Relaxed structures: CuAlF4

Hydrostatic pressure was applied to CuAlF4. The atoms and the lattice relaxed at each pressure.

CuAlF4 (P-43m), unstable to distortion according to a learned potential, relaxed in PBEsol (Quantum ESPRESSO):
{"group": "P-43m", "cell": {"a": 4.337}, "sites": [["Al", "1a", 0, 0, 0], ["Cu", "1b", 0.5, 0.5, 0.5], ["F", "4e", 0.2259, 0.2259, 0.2259]]}

CuAlF4 (P-43m), unstable to distortion according to a learned potential, relaxed in LDA (GPAW):
{"group": "P-43m", "cell": {"a": 4.244}, "sites": [["Al", "1a", 0, 0, 0], ["Cu", "1b", 0.5, 0.5, 0.5], ["F", "4e", 0.229, 0.229, 0.229]]}

CuAlF4 (P-43m), at 2 GPa, relaxed in r2SCAN (VASP):
{"group": "P-43m", "cell": {"a": 4.29}, "sites": [["Al", "1a", 0, 0, 0], ["Cu", "1b", 0.5, 0.5, 0.5], ["F", "4e", 0.2259, 0.2259, 0.2259]]}

CuAlF4 (P-43m), at 2 GPa, relaxed in PBEsol (Quantum ESPRESSO):
{"group": "P-43m", "cell": {"a": 4.295}, "sites": [["Al", "1a", 0, 0, 0], ["Cu", "1b", 0.5, 0.5, 0.5], ["F", "4e", 0.2272, 0.2272, 0.2272]]}

CuAlF4 (P-43m), at 2 GPa, relaxed in LDA (GPAW):
{"group": "P-43m", "cell": {"a": 4.212}, "sites": [["Al", "1a", 0, 0, 0], ["Cu", "1b", 0.5, 0.5, 0.5], ["F", "4e", 0.2299, 0.2299, 0.2299]]}

CuAlF4 (P-43m), at 4 GPa, relaxed in r2SCAN (VASP):
{"group": "P-43m", "cell": {"a": 4.254}, "sites": [["Al", "1a", 0, 0, 0], ["Cu", "1b", 0.5, 0.5, 0.5], ["F", "4e", 0.2269, 0.2269, 0.2269]]}

CuAlF4 (P-43m), at 4 GPa, relaxed in PBEsol (Quantum ESPRESSO):
{"group": "P-43m", "cell": {"a": 4.256}, "sites": [["Al", "1a", 0, 0, 0], ["Cu", "1b", 0.5, 0.5, 0.5], ["F", "4e", 0.2284, 0.2284, 0.2284]]}

CuAlF4 (P-43m), at 4 GPa, relaxed in LDA (GPAW):
{"group": "P-43m", "cell": {"a": 4.184}, "sites": [["Al", "1a", 0, 0, 0], ["Cu", "1b", 0.5, 0.5, 0.5], ["F", "4e", 0.2306, 0.2306, 0.2306]]}

CuAlF4 (P-43m), at 6 GPa, relaxed in r2SCAN (VASP):
{"group": "P-43m", "cell": {"a": 4.223}, "sites": [["Al", "1a", 0, 0, 0], ["Cu", "1b", 0.5, 0.5, 0.5], ["F", "4e", 0.2278, 0.2278, 0.2278]]}

CuAlF4 (P-43m), at 6 GPa, relaxed in PBEsol (Quantum ESPRESSO):
{"group": "P-43m", "cell": {"a": 4.221}, "sites": [["Al", "1a", 0, 0, 0], ["Cu", "1b", 0.5, 0.5, 0.5], ["F", "4e", 0.2293, 0.2293, 0.2293]]}

CuAlF4 (P-43m), at 6 GPa, relaxed in LDA (GPAW):
{"group": "P-43m", "cell": {"a": 4.159}, "sites": [["Al", "1a", 0, 0, 0], ["Cu", "1b", 0.5, 0.5, 0.5], ["F", "4e", 0.2312, 0.2312, 0.2312]]}
